Relaxed structures from a DFT study of Si on Zr's site in HfZrO4 (P-1)

They can include metastable forms and reference structures, such as a clean host or a free molecule. Learned potentials proposed many of the starting structures, and made any amorphous part.

A periodic cell (Hf12O48SiZr11, charge +2), relaxed in r2SCAN:
72
Lattice="-6.0065 5.1987 -5.2178 -6.0416 -5.2094 -5.2139 -3.3502 0.0228 10.493" pbc="T T T"
Si -10.277 0.862 -6.741
O -9.844 -0.707 -6.308
Hf -7.261 -2.567 -6.183
O -9.131 1.874 -6.099
O -10.838 -1.336 -5.424
O -11.252 1.223 -5.195
O -6.222 -3.934 -5.056
O -6.26 1.26 -5.142
O -8.089 -1.733 -4.464
O -8.097 3.48 -4.461
Hf -9.788 -2.859 -4.094
Hf -9.79 2.418 -4.11
Zr -12.025 -0.19 -3.715
Zr -6.891 -0.229 -3.714
Zr -6.878 4.9 -3.683
O -8.613 0.901 -3.44
O -10.447 -1.355 -2.759
O -5.497 3.66 -2.834
O -5.322 -1.389 -2.709
O -5.804 1.232 -2.482
O -10.946 1.372 -2.505
O -5.687 -3.866 -2.367
O -12.727 -0.894 -1.809
O -7.672 -0.911 -1.831
O -2.453 -0.85 -1.816
O -7.652 4.3 -1.789
Zr -14.422 0.183 -1.473
Zr -9.364 0.22 -1.543
Zr -4.214 0.197 -1.513
Hf -6.454 2.765 -1.176
Hf -6.524 -2.336 -1.038
O -8.162 1.722 -0.809
O -3 1.744 -0.817
O -8.178 -3.48 -0.718
O -10.02 -1.265 -0.087
O -4.938 -1.276 -0.087
O -10.465 1.289 0.117
O -5.315 1.291 0.131
O -7.269 -1.697 0.83
O -7.082 3.454 0.769
O -12.378 -1.664 0.863
Hf -8.963 -2.81 1.131
Hf -8.857 2.414 1.081
Zr -6.019 -0.199 1.54
Zr -11.167 -0.117 1.454
O -7.705 -4.276 1.836
O -7.773 0.871 1.828
O -2.551 0.919 1.851
O -12.855 0.863 2.162
O -4.443 -1.332 2.511
O -9.497 3.849 2.501
O -9.944 -1.308 2.656
O -10.087 1.368 2.74
O -9.985 -3.868 2.798
O -4.914 1.355 2.76
O -6.808 -0.935 3.433
Zr -8.484 0.245 3.744
Zr -3.326 0.225 3.736
Hf -10.644 2.86 4.135
Hf -5.562 -2.369 4.151
Hf -5.546 2.817 4.158
O -7.263 1.737 4.433
O -7.2 -3.565 4.577
O -3.995 -1.273 5.122
O -9.106 3.937 5.097
O -9.062 -1.304 5.172
O -4.462 1.309 5.39
O -6.283 -1.752 6.081
Hf -8.016 2.376 6.337
Hf -7.986 -2.775 6.378
Zr -5.107 -0.203 6.774
O -6.834 0.889 7.06

A periodic cell (Hf12O48SiZr11, charge +4), relaxed in r2SCAN:
72
Lattice="-6.0065 5.1987 -5.2178 -6.0416 -5.2094 -5.2139 -3.3502 0.0228 10.493" pbc="T T T"
O -9.756 -0.481 -7.573
Si -10.522 0.517 -6.321
Hf -7.412 2.718 -6.301
Hf -7.262 -2.568 -6.215
O -9.178 1.502 -6.041
O -10.975 -0.926 -5.436
O -6.258 1.215 -5.157
O -6.243 -3.91 -5.046
O -11.39 1.382 -5.021
O -8.155 -1.583 -4.588
O -8.132 3.472 -4.444
Hf -9.754 -2.784 -4.09
Hf -4.726 -2.658 -4.041
Hf -9.824 2.44 -4.04
Zr -6.959 -0.165 -3.69
Zr -12.064 -0.179 -3.614
O -8.623 0.96 -3.359
O -4.885 3.895 -2.769
O -10.466 -1.346 -2.732
O -5.392 -1.311 -2.657
O -5.797 1.477 -2.503
O -10.933 1.397 -2.428
O -5.533 -3.908 -2.295
O -7.496 4.298 -1.858
O -7.709 -0.93 -1.84
O -2.546 -0.945 -1.773
O -12.759 -0.934 -1.72
Zr -9.347 0.244 -1.482
Zr -4.223 0.248 -1.491
Zr -14.498 0.052 -1.405
Hf -6.5 -2.306 -0.993
Hf -6.422 2.824 -0.973
O -3.026 1.799 -0.829
O -8.112 -3.519 -0.664
O -8.112 1.727 -0.721
O -10.022 -1.254 -0.052
O -4.923 -1.209 -0.047
O -10.46 1.284 0.142
O -5.3 1.392 0.184
O -13.09 0.761 0.645
O -7.282 -1.645 0.833
O -12.274 -1.848 0.862
O -7.184 3.501 0.864
Hf -8.891 2.374 1.15
Hf -8.939 -2.829 1.181
Zr -11.191 -0.211 1.412
Zr -0.874 -0.257 1.517
Zr -6.013 -0.187 1.588
O -2.475 0.995 1.844
O -7.758 0.883 1.899
O -7.717 -4.231 2.003
O -4.398 -1.308 2.569
O -9.543 3.779 2.615
O -9.878 -1.376 2.652
O -10.191 1.275 2.742
O -10.046 -3.951 2.841
O -4.828 1.329 2.786
O -6.811 -1.011 3.452
Zr -8.507 0.195 3.744
Zr -3.26 0.242 3.766
Hf -5.453 -2.321 4.191
Hf -5.513 2.768 4.168
O -7.234 1.655 4.449
O -7.154 -3.614 4.614
O -9.058 -1.333 5.208
O -3.955 -1.264 5.173
O -9.172 3.846 5.213
O -4.411 1.274 5.41
O -6.277 -1.82 6.135
Hf -7.947 2.305 6.292
Zr -5.103 -0.228 6.828
O -6.86 0.795 7.068

A periodic cell (Hf12O48SiZr11, charge -2), relaxed in r2SCAN:
72
Lattice="-6.0065 5.1987 -5.2178 -6.0416 -5.2094 -5.2139 -3.3502 0.0228 10.493" pbc="T T T"
O -8.397 -0.746 -6.971
Si -9.81 0.332 -6.814
Hf -7.376 -2.401 -6.289
Hf -7.338 2.826 -6.287
O -9.027 1.698 -6.012
O -6.291 -3.952 -5.184
O -11.034 -1.437 -5.116
O -6.253 1.257 -5.083
O -11.52 1.412 -4.88
O -8.114 -1.768 -4.391
O -8.13 3.462 -4.435
Hf -9.872 -2.804 -4.101
Hf -9.835 2.346 -4.112
Zr -6.91 -0.258 -3.663
Zr -12.014 -0.223 -3.687
O -8.628 0.858 -3.38
O -5.483 3.705 -2.792
O -6.064 -3.72 -2.671
O -5.266 -1.348 -2.703
O -10.425 -1.361 -2.621
O -10.907 1.322 -2.381
O -5.821 1.283 -2.447
O -12.787 -0.902 -1.767
O -7.61 -0.921 -1.77
O -2.496 -0.87 -1.79
O -7.676 4.316 -1.776
Zr -14.518 0.224 -1.486
Zr -9.322 0.206 -1.455
Zr -4.251 0.205 -1.481
Hf -6.42 -2.486 -1.076
Hf -6.424 2.867 -1.061
O -8.209 -3.48 -0.772
O -3.075 1.789 -0.831
O -8.14 1.725 -0.748
O -4.886 -1.303 -0.1
O -10.043 -1.275 -0.05
O -5.371 1.213 0.14
O -10.477 1.284 0.186
O -7.28 -1.682 0.81
O -7.322 3.57 0.803
O -12.372 -1.705 0.887
Hf -8.938 -2.82 1.118
Hf -8.911 2.407 1.124
Zr -6.039 -0.25 1.527
Zr -11.129 -0.209 1.565
Zr -0.883 -0.223 1.553
O -2.703 0.811 1.784
O -7.78 -4.296 1.866
O -7.741 0.905 1.858
O -12.833 0.953 1.972
O -9.544 -1.351 2.539
O -4.481 -1.383 2.517
O -9.576 3.874 2.525
O -10.109 -3.823 2.756
O -10.032 1.384 2.792
O -4.973 1.368 2.768
O -6.774 -0.906 3.467
Zr -3.361 0.224 3.711
Zr -8.477 0.233 3.763
Hf -5.588 -2.4 4.191
Hf -5.568 2.831 4.184
O -7.275 -3.521 4.524
O -7.279 1.738 4.471
O -4.044 -1.276 5.127
O -9.117 3.934 5.131
O -9.139 -1.283 5.178
O -4.486 1.288 5.369
O -6.354 -1.723 6.076
Hf -8.098 -2.831 6.383
Hf -8.062 2.387 6.382
Zr -5.161 -0.214 6.773
O -6.865 0.897 7.075

A periodic cell (Hf12O48SiZr11, charge -1, atomic moments summing to 0.6 μB), relaxed in r2SCAN:
72
Lattice="-6.0065 5.1987 -5.2178 -6.0416 -5.2094 -5.2139 -3.3502 0.0228 10.493" pbc="T T T"
O -8.498 -0.782 -6.966
Si -9.734 0.362 -6.882
Hf -7.38 -2.423 -6.279
Hf -7.336 2.827 -6.289
O -9.079 1.657 -6.025
O -6.297 -3.941 -5.155
O -10.972 -1.365 -5.192
O -6.261 1.262 -5.087
O -11.491 1.39 -4.931
O -8.109 -1.767 -4.393
O -8.129 3.44 -4.441
Hf -9.87 -2.796 -4.108
Hf -4.762 -2.832 -4.108
Hf -9.857 2.359 -4.094
Zr -12.008 -0.219 -3.698
Zr -6.92 -0.242 -3.665
O -8.643 0.862 -3.392
O -5.414 3.759 -2.766
O -5.291 -1.343 -2.707
O -5.974 -3.768 -2.604
O -10.441 -1.36 -2.645
O -5.822 1.312 -2.457
O -10.922 1.336 -2.396
O -12.783 -0.901 -1.768
O -7.62 -0.91 -1.771
O -2.514 -0.893 -1.791
O -7.672 4.309 -1.783
Zr -14.503 0.219 -1.479
Zr -9.322 0.217 -1.466
Zr -4.258 0.208 -1.486
Hf -6.433 -2.471 -1.067
Hf -6.407 2.875 -1.062
O -8.207 -3.483 -0.766
O -8.148 1.735 -0.753
O -3.067 1.768 -0.821
O -10.033 -1.279 -0.062
O -4.896 -1.292 -0.094
O -5.374 1.242 0.141
O -10.484 1.274 0.184
O -7.278 -1.691 0.823
O -7.272 3.539 0.814
O -12.365 -1.701 0.88
Hf -8.937 -2.832 1.12
Hf -8.905 2.41 1.119
Zr -11.098 -0.226 1.533
Zr -6.046 -0.238 1.531
Zr -0.884 -0.223 1.563
O -2.681 0.835 1.794
O -7.769 -4.299 1.867
O -7.76 0.897 1.86
O -12.858 0.918 1.996
O -9.605 -1.353 2.547
O -4.485 -1.371 2.521
O -9.572 3.859 2.538
O -10.096 -3.839 2.771
O -10.064 1.366 2.793
O -4.969 1.365 2.764
O -6.787 -0.909 3.47
Zr -3.362 0.225 3.714
Zr -8.479 0.241 3.771
Hf -5.597 -2.395 4.196
Hf -5.569 2.828 4.175
O -7.272 -3.53 4.548
O -7.285 1.743 4.474
O -4.043 -1.279 5.135
O -9.129 3.934 5.141
O -9.142 -1.283 5.175
O -4.486 1.285 5.374
O -6.353 -1.741 6.091
Hf -8.056 2.397 6.386
Zr -5.159 -0.217 6.779
O -6.864 0.897 7.077

A periodic cell (Hf12O48SiZr11, charge +1, atomic moments summing to 0.9 μB), relaxed in r2SCAN:
72
Lattice="-6.0065 5.1987 -5.2178 -6.0416 -5.2094 -5.2139 -3.3502 0.0228 10.493" pbc="T T T"
O -8.706 -0.847 -7.014
Si -10.064 0.261 -6.862
Hf -7.415 -2.346 -6.3
Hf -7.386 2.765 -6.334
O -9.283 1.534 -6
O -10.915 -0.736 -5.614
O -6.272 1.26 -5.104
O -6.253 -3.928 -4.987
O -8.146 3.458 -4.49
O -8.132 -1.698 -4.437
Hf -9.75 -2.857 -4.056
Hf -9.805 2.373 -4.064
Zr -12.066 -0.186 -3.669
Zr -6.912 -0.232 -3.687
Zr -6.869 4.908 -3.691
O -8.613 0.913 -3.363
O -10.495 -1.364 -2.783
O -5.34 3.767 -2.806
O -5.377 -1.436 -2.726
O -5.81 1.305 -2.458
O -10.927 1.338 -2.396
O -5.589 -4.04 -2.194
O -7.679 4.243 -1.853
O -2.566 -0.968 -1.832
O -12.809 -0.916 -1.793
O -7.673 -0.934 -1.805
Zr -9.325 0.236 -1.464
Zr -4.233 0.234 -1.497
Zr -14.515 0.221 -1.433
Hf -6.456 -2.41 -1.069
Hf -6.39 2.888 -1.114
O -8.114 1.737 -0.762
O -3.015 1.709 -0.758
O -8.17 -3.511 -0.732
O -10.042 -1.289 -0.11
O -4.936 -1.199 -0.105
O -10.456 1.287 0.191
O -5.319 1.423 0.164
O -5.6 -3.654 0.412
O -12.377 -1.714 0.811
O -7.261 -1.69 0.807
O -7.14 3.519 0.764
Hf -8.972 -2.826 1.134
Hf -8.882 2.405 1.103
Zr -11.169 -0.217 1.544
Zr -6.009 -0.188 1.546
O -7.736 0.904 1.846
O -7.79 -4.286 1.899
O -2.541 0.927 1.877
O -12.902 0.84 2.009
O -4.452 -1.351 2.512
O -9.673 -1.346 2.536
O -9.568 3.836 2.528
O -10.095 -3.847 2.841
O -10.081 1.335 2.79
O -4.899 1.329 2.783
O -6.786 -0.931 3.421
Zr -8.485 0.218 3.756
Zr -3.335 0.215 3.756
Hf -5.574 2.829 4.146
Hf -5.588 -2.388 4.185
O -7.265 1.702 4.456
O -7.248 -3.547 4.559
O -9.145 -1.282 5.145
O -4.01 -1.281 5.139
O -9.177 3.9 5.108
O -4.467 1.283 5.402
O -6.338 -1.736 6.065
Hf -8.025 2.369 6.338
Hf -8.021 -2.836 6.412
Zr -5.133 -0.227 6.791
O -6.849 0.89 7.084

A periodic cell (Hf12O48SiZr11, charge +3, atomic moments summing to 0.9 μB), relaxed in r2SCAN:
72
Lattice="-6.0065 5.1987 -5.2178 -6.0416 -5.2094 -5.2139 -3.3502 0.0228 10.493" pbc="T T T"
O -9.244 -0.29 -7.356
Si -10.438 0.473 -6.354
Hf -7.378 2.741 -6.317
Hf -7.268 -2.548 -6.219
O -9.172 1.567 -6.015
O -10.92 -0.944 -5.491
O -6.272 1.227 -5.117
O -6.259 -3.902 -5.046
O -11.365 1.359 -5.032
O -8.156 -1.593 -4.588
O -8.141 3.471 -4.458
Hf -9.763 -2.778 -4.098
Hf -4.725 -2.698 -4.051
Hf -9.82 2.431 -4.029
Zr -6.942 -0.201 -3.668
Zr -6.869 4.896 -3.677
Zr -12.053 -0.187 -3.644
O -8.617 0.939 -3.364
O -5.405 3.713 -2.801
O -10.469 -1.334 -2.746
O -5.388 -1.398 -2.642
O -5.811 1.276 -2.445
O -10.927 1.402 -2.425
O -5.444 -3.989 -2.311
O -7.714 -0.963 -1.829
O -2.529 -0.945 -1.786
O -7.651 4.296 -1.825
O -12.763 -0.928 -1.74
Zr -9.341 0.236 -1.486
Zr -4.221 0.226 -1.477
Zr -14.498 0.069 -1.417
Hf -6.403 2.851 -1.101
Hf -6.486 -2.339 -0.986
O -8.112 1.729 -0.754
O -3.028 1.795 -0.842
O -8.109 -3.52 -0.651
O -10.036 -1.265 -0.057
O -4.921 -1.223 -0.042
O -10.442 1.297 0.147
O -5.3 1.392 0.176
O -13.092 0.733 0.583
O -7.272 -1.644 0.83
O -7.149 3.513 0.805
O -12.325 -1.798 0.935
Hf -8.854 2.4 1.113
Hf -8.935 -2.822 1.185
Zr -11.155 -0.187 1.45
Zr -6.017 -0.168 1.579
O -7.756 0.898 1.898
O -2.501 1.027 1.87
O -7.707 -4.231 1.982
O -9.819 -1.37 2.644
O -4.423 -1.298 2.557
O -9.526 3.806 2.57
O -10.046 -3.936 2.832
O -10.156 1.3 2.757
O -4.89 1.356 2.794
O -6.808 -0.986 3.47
Zr -8.494 0.221 3.767
Zr -3.294 0.277 3.753
Hf -5.451 -2.315 4.185
Hf -5.554 2.782 4.196
O -7.267 1.698 4.476
O -7.16 -3.596 4.589
O -9.18 3.856 5.142
O -9.052 -1.324 5.22
O -3.979 -1.245 5.163
O -4.43 1.298 5.42
O -6.279 -1.837 6.141
Hf -8.023 2.341 6.377
Zr -5.121 -0.221 6.822
O -6.873 0.806 7.072

A periodic cell (Hf12O48SiZr11, charge +2), relaxed in r2SCAN:
72
Lattice="-6.0065 5.1987 -5.2178 -6.0416 -5.2094 -5.2139 -3.3502 0.0228 10.493" pbc="T T T"
O -9.683 0.769 -8.358
O -8.64 -0.891 -6.98
Si -10.184 -0.28 -6.976
Hf -7.358 -2.417 -6.327
O -10.203 1.273 -6.041
O -10.9 -1.115 -5.543
O -6.288 -3.92 -5.196
O -6.281 1.298 -5.162
O -11.36 1.383 -5.084
O -8.133 3.382 -4.575
O -8.115 -1.755 -4.439
Hf -9.822 -2.83 -4.167
Hf -4.757 -2.853 -4.081
Hf -9.842 2.496 -4.021
Zr -6.955 -0.202 -3.753
Zr -12.051 -0.253 -3.699
O -8.682 0.912 -3.487
O -10.475 -1.353 -2.788
O -6.12 -3.756 -2.652
O -5.334 -1.313 -2.743
O -5.2 3.953 -2.724
O -10.969 1.381 -2.465
O -5.813 1.419 -2.546
O -7.662 4.279 -1.903
O -2.519 -0.956 -1.838
O -12.78 -0.902 -1.832
O -7.664 -0.846 -1.847
Zr -9.389 0.237 -1.526
Zr -4.244 0.219 -1.54
Zr -14.459 0.281 -1.515
Hf -6.498 -2.345 -1.175
Hf -6.474 2.832 -1.123
O -8.195 -3.469 -0.808
O -3.039 1.73 -0.847
O -8.191 1.751 -0.812
O -10.051 -1.261 -0.132
O -4.893 -1.265 -0.112
O -5.378 1.329 0.086
O -10.501 1.286 0.158
O -12.37 -1.689 0.823
O -7.245 -1.689 0.755
O -7.176 3.483 0.762
Hf -8.951 -2.781 1.067
Hf -8.922 2.4 1.077
Zr -11.193 -0.175 1.537
Zr -6.062 -0.192 1.503
Zr -0.93 -0.143 1.486
O -2.708 0.828 1.725
O -7.687 -4.232 1.822
O -7.781 0.904 1.821
O -9.676 -1.304 2.507
O -4.468 -1.321 2.526
O -9.501 3.888 2.513
O -10.045 -3.826 2.722
O -4.945 1.366 2.731
O -10.119 1.403 2.763
O -6.803 -0.916 3.417
Zr -8.496 0.222 3.727
Zr -3.365 0.244 3.709
Hf -5.562 2.823 4.131
Hf -10.516 2.936 4.132
Hf -5.618 -2.376 4.2
O -7.29 1.741 4.449
O -7.239 -3.553 4.592
O -9.147 -1.271 5.135
O -4.026 -1.263 5.123
O -9.094 3.979 5.142
O -4.48 1.301 5.339
O -6.345 -1.759 6.097
Hf -8 2.388 6.314
Zr -5.143 -0.212 6.748
O -6.846 0.902 7.047

A periodic cell (Hf12O48SiZr11, charge +2), relaxed in r2SCAN:
72
Lattice="-6.0065 5.1987 -5.2178 -6.0416 -5.2094 -5.2139 -3.3502 0.0228 10.493" pbc="T T T"
O -8.723 -0.877 -6.982
Si -10.297 -0.14 -7.021
Hf -7.389 -2.36 -6.293
O -10.031 1.275 -5.866
O -10.987 -1.042 -5.563
O -6.27 -3.884 -5.072
O -6.254 1.313 -5.115
O -11.278 1.422 -5.028
O -8.094 3.415 -4.547
O -8.129 -1.707 -4.427
Hf -9.796 -2.834 -4.114
Hf -9.778 2.494 -3.957
Zr -12.037 -0.243 -3.694
Zr -6.924 -0.206 -3.702
O -8.605 0.95 -3.389
O -10.464 -1.343 -2.776
O -5.189 3.905 -2.752
O -5.35 -1.397 -2.707
O -5.782 1.376 -2.493
O -5.853 -4.02 -2.391
O -10.927 1.384 -2.422
O -7.674 4.225 -1.893
O -2.514 -0.983 -1.821
O -12.763 -0.896 -1.809
O -7.651 -0.897 -1.815
Zr -9.356 0.231 -1.478
Zr -4.217 0.216 -1.494
Zr -14.439 0.294 -1.472
Hf -6.461 -2.376 -1.104
Hf -6.451 2.829 -1.09
O -3.01 1.702 -0.783
O -8.138 -3.505 -0.743
O -8.156 1.718 -0.745
O -10.02 -1.276 -0.101
O -4.873 -1.247 -0.078
O -5.345 1.345 0.139
O -10.487 1.284 0.197
O -12.346 -1.693 0.832
O -7.214 -1.701 0.787
O -7.172 3.486 0.796
Hf -8.934 -2.783 1.116
Hf -8.902 2.392 1.116
Zr -6.038 -0.191 1.538
Zr -0.893 -0.181 1.517
Zr -11.182 -0.185 1.577
O -2.606 0.901 1.818
O -7.673 -4.228 1.862
O -7.755 0.899 1.86
O -12.963 0.837 2.109
O -9.486 3.895 2.544
O -9.674 -1.302 2.551
O -4.444 -1.302 2.559
O -10.031 -3.818 2.791
O -10.086 1.402 2.801
O -4.899 1.364 2.77
O -6.785 -0.922 3.439
Zr -8.471 0.224 3.766
Zr -3.331 0.24 3.755
Hf -5.583 -2.372 4.219
Hf -5.545 2.834 4.155
Hf -10.491 2.935 4.153
O -7.257 1.732 4.478
O -7.224 -3.532 4.602
O -9.144 -1.251 5.166
O -4.003 -1.269 5.157
O -9.071 3.991 5.152
O -4.445 1.299 5.386
O -6.332 -1.736 6.105
Hf -8.047 -2.83 6.434
Hf -7.97 2.377 6.351
Zr -5.114 -0.211 6.783
O -6.822 0.895 7.09

A periodic cell (Hf12O48SiZr11, charge +1, atomic moments summing to 0.9 μB), relaxed in r2SCAN:
72
Lattice="-6.0065 5.1987 -5.2178 -6.0416 -5.2094 -5.2139 -3.3502 0.0228 10.493" pbc="T T T"
O -11.291 1.068 -7.484
O -8.864 -0.683 -7.161
Si -10.125 0.227 -6.518
Hf -7.406 -2.397 -6.296
Hf -7.393 2.747 -6.304
O -9.194 1.54 -5.961
O -10.889 -0.923 -5.504
O -6.288 1.234 -5.104
O -6.327 -3.899 -5.038
O -11.507 1.457 -4.861
O -8.18 -1.658 -4.504
O -8.161 3.46 -4.46
Hf -9.792 -2.832 -4.076
Hf -9.856 2.369 -4.037
Zr -12.072 -0.155 -3.664
Zr -6.878 4.872 -3.694
Zr -6.94 -0.245 -3.65
O -8.631 0.898 -3.35
O -10.502 -1.362 -2.753
O -5.46 3.639 -2.819
O -5.414 -1.497 -2.675
O -5.83 1.222 -2.433
O -10.927 1.348 -2.38
O -7.689 -0.971 -1.789
O -2.561 -0.974 -1.812
O -7.661 4.292 -1.813
O -12.78 -0.861 -1.718
Zr -9.338 0.212 -1.458
Zr -4.242 0.203 -1.482
Zr -14.526 0.181 -1.42
Hf -6.428 2.837 -1.101
Hf -6.439 -2.429 -0.97
O -8.136 1.738 -0.765
O -3.061 1.748 -0.811
O -8.141 -3.52 -0.712
O -10.058 -1.288 -0.082
O -4.928 -1.219 -0.061
O -10.462 1.291 0.168
O -5.336 1.381 0.171
O -7.296 -1.662 0.822
O -7.141 3.497 0.803
O -12.317 -1.874 0.871
Hf -8.97 -2.819 1.148
O -13.045 0.697 1.08
Hf -8.892 2.408 1.117
Zr -11.207 -0.229 1.474
Zr -6.047 -0.188 1.559
O -7.817 -4.31 1.896
O -7.779 0.893 1.852
O -2.535 0.964 1.868
O -4.459 -1.339 2.547
O -9.721 -1.363 2.585
O -9.56 3.833 2.553
O -10.121 -3.87 2.828
O -10.139 1.335 2.761
O -4.908 1.336 2.776
O -6.784 -0.895 3.457
Zr -8.518 0.22 3.746
Zr -3.331 0.238 3.756
Hf -5.54 -2.358 4.177
Hf -5.591 2.803 4.159
O -7.332 -3.386 4.395
O -7.311 1.723 4.419
O -9.181 3.892 5.119
O -9.147 -1.289 5.175
O -3.997 -1.267 5.158
O -4.458 1.275 5.389
O -6.321 -1.774 6.09
Hf -8.032 2.329 6.346
Hf -8.075 -2.761 6.351
Zr -5.13 -0.228 6.799
O -6.897 0.804 7.067

A periodic cell (Hf12O48SiZr11), relaxed in r2SCAN:
72
Lattice="-6.0065 5.1987 -5.2178 -6.0416 -5.2094 -5.2139 -3.3502 0.0228 10.493" pbc="T T T"
O -9.663 0.715 -8.31
O -8.472 -0.88 -6.959
Si -9.749 0.129 -6.682
Hf -7.311 -2.457 -6.286
Hf -7.366 2.781 -6.312
O -9.156 1.509 -5.956
O -10.778 -0.809 -5.684
O -6.265 -3.965 -5.129
O -6.263 1.233 -5.112
O -11.538 1.533 -4.869
O -8.149 3.44 -4.486
O -8.086 -1.762 -4.417
Hf -9.771 -2.852 -4.103
Hf -9.849 2.38 -4.063
Hf -4.746 -2.895 -4.038
Zr -6.908 -0.25 -3.679
Zr -12.02 -0.113 -3.727
O -8.625 0.887 -3.375
O -5.437 3.726 -2.851
O -10.475 -1.346 -2.813
O -5.295 -1.365 -2.701
O -6.019 -3.799 -2.554
O -5.811 1.293 -2.474
O -10.916 1.336 -2.373
O -12.781 -0.905 -1.825
O -7.648 -0.921 -1.807
O -2.524 -0.937 -1.813
O -7.691 4.287 -1.835
Zr -14.49 0.191 -1.471
Zr -9.312 0.228 -1.474
Zr -4.238 0.226 -1.502
Hf -6.401 2.889 -1.155
Hf -6.447 -2.436 -1.07
O -8.202 -3.493 -0.76
O -3.013 1.74 -0.809
O -8.114 1.757 -0.782
O -10.07 -1.283 -0.123
O -4.909 -1.203 -0.089
O -5.331 1.409 0.126
O -10.43 1.274 0.209
O -7.091 3.549 0.734
O -12.385 -1.698 0.831
O -7.32 -1.62 0.794
Hf -8.946 -2.813 1.096
Hf -8.849 2.421 1.096
Zr -11.146 -0.224 1.537
Zr -6.039 -0.212 1.525
Zr -0.881 -0.243 1.526
O -2.668 0.849 1.798
O -7.751 -4.256 1.888
O -7.73 0.939 1.867
O -4.489 -1.356 2.526
O -9.621 -1.35 2.511
O -9.542 3.839 2.508
O -10.073 -3.867 2.777
O -10.088 1.342 2.783
O -4.937 1.356 2.762
O -6.796 -0.942 3.452
Zr -3.372 0.217 3.733
Zr -8.489 0.218 3.754
Hf -5.583 2.83 4.126
Hf -5.607 -2.41 4.221
O -7.278 1.72 4.445
O -7.221 -3.617 4.634
O -4.027 -1.286 5.133
O -9.159 3.896 5.088
O -9.101 -1.32 5.171
O -4.487 1.278 5.372
O -6.325 -1.812 6.135
Hf -8.041 2.365 6.331
Zr -5.144 -0.236 6.773
O -6.849 0.884 7.062

A periodic cell (Hf12O48SiZr11), relaxed in r2SCAN:
72
Lattice="-6.0065 5.1987 -5.2178 -6.0416 -5.2094 -5.2139 -3.3502 0.0228 10.493" pbc="T T T"
Si -9.878 0.571 -7.089
O -8.801 -0.729 -7.028
Hf -7.476 -2.346 -6.274
Hf -7.374 2.825 -6.315
O -9.199 1.676 -6.058
O -10.997 -1.292 -5.225
O -6.297 1.29 -5.087
O -6.315 -3.885 -5.006
O -11.539 1.431 -4.85
O -8.174 3.468 -4.463
O -8.177 -1.696 -4.429
Hf -9.908 -2.759 -4.101
Hf -9.898 2.363 -4.069
Zr -12.056 -0.201 -3.682
Zr -6.956 -0.221 -3.655
O -8.66 0.898 -3.383
O -5.445 3.745 -2.782
O -5.401 -1.445 -2.708
O -10.489 -1.341 -2.648
O -5.843 1.293 -2.447
O -10.937 1.356 -2.38
O -5.468 -4.047 -2.231
O -12.826 -0.878 -1.756
O -7.661 -0.921 -1.77
O -2.579 -0.92 -1.822
O -7.699 4.304 -1.802
Zr -14.534 0.247 -1.451
Zr -9.342 0.235 -1.457
Zr -4.28 0.223 -1.482
Hf -6.427 2.883 -1.052
Hf -6.447 -2.449 -0.99
O -3.088 1.749 -0.792
O -8.189 -3.491 -0.731
O -8.162 1.743 -0.747
O -10.049 -1.266 -0.06
O -4.937 -1.258 -0.085
O -10.505 1.3 0.177
O -5.391 1.285 0.155
O -7.309 -1.671 0.823
O -7.292 3.55 0.813
O -12.4 -1.682 0.856
Hf -8.971 -2.813 1.148
Hf -8.933 2.43 1.116
Zr -0.942 -0.285 1.539
Zr -11.123 -0.213 1.507
Zr -6.074 -0.199 1.541
O -12.769 1.031 1.85
O -7.834 -4.3 1.876
O -7.797 0.913 1.859
O -2.611 0.941 1.854
O -4.496 -1.34 2.52
O -9.614 3.868 2.545
O -9.714 -1.334 2.583
O -10.138 -3.819 2.84
O -10.104 1.366 2.801
O -4.971 1.373 2.769
O -6.819 -0.89 3.44
Zr -3.37 0.257 3.73
Zr -8.504 0.264 3.77
Hf -5.601 -2.358 4.168
Hf -5.597 2.854 4.174
O -7.318 -3.46 4.489
O -7.304 1.749 4.474
O -4.056 -1.25 5.138
O -9.185 3.951 5.127
O -9.191 -1.247 5.164
O -4.496 1.318 5.394
O -6.395 -1.651 6.026
Hf -8.08 -2.737 6.325
Hf -8.073 2.397 6.377
Zr -5.168 -0.186 6.787
O -6.889 0.913 7.094
